Relaxed crystal structures

Pb8U3Te5O32 (P-1), relaxed in HSE06:
{"group": "P-1", "cell": {"a": 5.826, "b": 7.849, "c": 15.475, "alpha": 90.14, "beta": 90.55, "gamma": 90.24}, "sites": [["Pb", "2i", 0.4779, 0.1852, 0.3469], ["Pb", "2i", 0.4918, 0.1747, 0.8279], ["Pb", "2i", 0.4921, 0.6795, 0.9174], ["Pb", "2i", 0.4937, 0.7072, 0.4227], ["U", "1a", 0, 0, 0], ["U", "2i", 0.0023, 0.5003, 0.2514], ["Te", "1b", 0, 0, 0.5], ["Te", "1c", 0, 0.5, 0], ["Te", "1g", 0, 0.5, 0.5], ["Te", "2i", 0.0039, 0.9993, 0.2564], ["O", "2i", 0.1027, 0.7502, 0.4903], ["O", "2i", 0.1098, 0.2295, 0.7581], ["O", "2i", 0.1103, 0.7308, 0.9877], ["O", "2i", 0.1126, 0.2291, 0.2733], ["O", "2i", 0.1129, 1.0026, 0.6222], ["O", "2i", 0.1209, 0.9979, 0.14], ["O", "2i", 0.1269, 0.4903, 0.6137], ["O", "2i", 0.1286, 0.4922, 0.1151], ["O", "2i", 0.288, 0.0586, 0.9687], ["O", "2i", 0.2851, 0.56, 0.7815], ["O", "2i", 0.29, 0.5636, 0.2821], ["O", "2i", 0.2932, 0.9323, 0.7788], ["O", "2i", 0.2948, 0.4319, 0.9593], ["O", "2i", 0.2938, 0.4449, 0.459], ["O", "2i", 0.2939, 0.0628, 0.4707], ["O", "2i", 0.3002, 0.9301, 0.2951]]}

Bi3ScS6 (R-3), relaxed in HSE06:
{"group": "R-3", "cell": {"a": 11.924, "c": 12.909}, "sites": [["Bi", "18f", 0.0585, 0.2614, 0.1991], ["Sc", "3a", 0, 0, 0], ["Sc", "3b", 0, 0, 0.5], ["S", "18f", 0.0368, 0.2002, 0.3964], ["S", "18f", 0.0312, 0.1877, 0.881]]}

Bi3ScS6 (Pnnm), relaxed in HSE06:
{"group": "Pnnm", "cell": {"a": 14.925, "b": 17.446, "c": 3.895}, "sites": [["Bi", "4g", 0.0341, 0.1863, 0], ["Bi", "4g", 0.2744, 0.3541, 0], ["Bi", "4g", 0.8441, 0.3731, 0], ["Sc", "2b", 0, 0, 0.5], ["Sc", "2d", 0, 0.5, 0.5], ["S", "4g", 0.0128, 0.4, 0], ["S", "4g", 0.3275, 0.023, 0], ["S", "4g", 0.6937, 0.2151, 0], ["S", "4g", 0.4029, 0.2534, 0], ["S", "4g", 0.92, 0.0735, 0], ["S", "4g", 0.6168, 0.3956, 0]]}

La3ScS6 (Pnnm), relaxed in HSE06:
{"group": "Pnnm", "cell": {"a": 14.027, "b": 16.738, "c": 3.999}, "sites": [["La", "4g", 0.0468, 0.2168, 0], ["La", "4g", 0.2532, 0.3985, 0], ["La", "4g", 0.8174, 0.3511, 0], ["Sc", "2b", 0, 0, 0.5], ["Sc", "2d", 0, 0.5, 0.5], ["S", "4g", 0.0209, 0.3991, 0], ["S", "4g", 0.318, 0.0205, 0], ["S", "4g", 0.6849, 0.2114, 0], ["S", "4g", 0.3948, 0.2533, 0], ["S", "4g", 0.9117, 0.0745, 0], ["S", "4g", 0.6217, 0.3935, 0]]}

La2SnSe (I41/amd), relaxed in HSE06:
{"group": "I4_1/amd", "origin": 2, "cell": {"a": 6.353, "c": 12.704}, "sites": [["La", "8e", 0, 0.25, 0.1292], ["Sn", "4a", 0, 0.75, 0.125], ["Se", "4b", 0, 0.25, 0.375]]}

La2SnSe (R-3m), relaxed in HSE06:
{"group": "R-3m", "cell": {"a": 4.508, "c": 21.933}, "sites": [["La", "6c", 0, 0, 0.2485], ["Sn", "3a", 0, 0, 0], ["Se", "3b", 0, 0, 0.5]]}

Li3LaSb2 (P-3m1), relaxed in HSE06:
{"group": "P-3m1", "cell": {"a": 4.62, "c": 7.444}, "sites": [["Li", "1a", 0, 0, 0], ["Li", "2d", "1/3", "2/3", 0.1416], ["La", "1b", 0, 0, 0.5], ["Sb", "2d", "1/3", "2/3", 0.7591]]}

CuAl2Se3I (Cm), relaxed in HSE06:
{"group": "Cm", "cell": {"a": 13.221, "b": 3.896, "c": 7.081, "beta": 98.98}, "sites": [["Cu", "2a", 0, 0, 0], ["Al", "2a", 0.2614, 0, 0.7357], ["Al", "2a", 0.5095, 0, 0.499], ["Se", "2a", 0.4442, 0, 0.8001], ["Se", "2a", 0.6978, 0, 0.5471], ["Se", "2a", 0.9517, 0, 0.3185], ["I", "2a", 0.2038, 0, 0.0587]]}

CuAl2Se3I (P1), relaxed in HSE06:
{"group": "P1", "cell": {"a": 5.795, "b": 5.741, "c": 6.843, "alpha": 64.09, "beta": 65.26, "gamma": 88.34}, "sites": [["Cu", "1a", 0, 0, 0], ["Al", "1a", 0.5513, 0.5579, 0.0121], ["Al", "1a", 0.7236, 0.2904, 0.5579], ["I", "1a", 0.1415, 0.1569, 0.2866], ["Se", "1a", 0.6208, 0.6551, 0.2879], ["Se", "1a", 0.4047, 0.9045, 0.7672], ["Se", "1a", 0.8887, 0.4124, 0.7708]]}
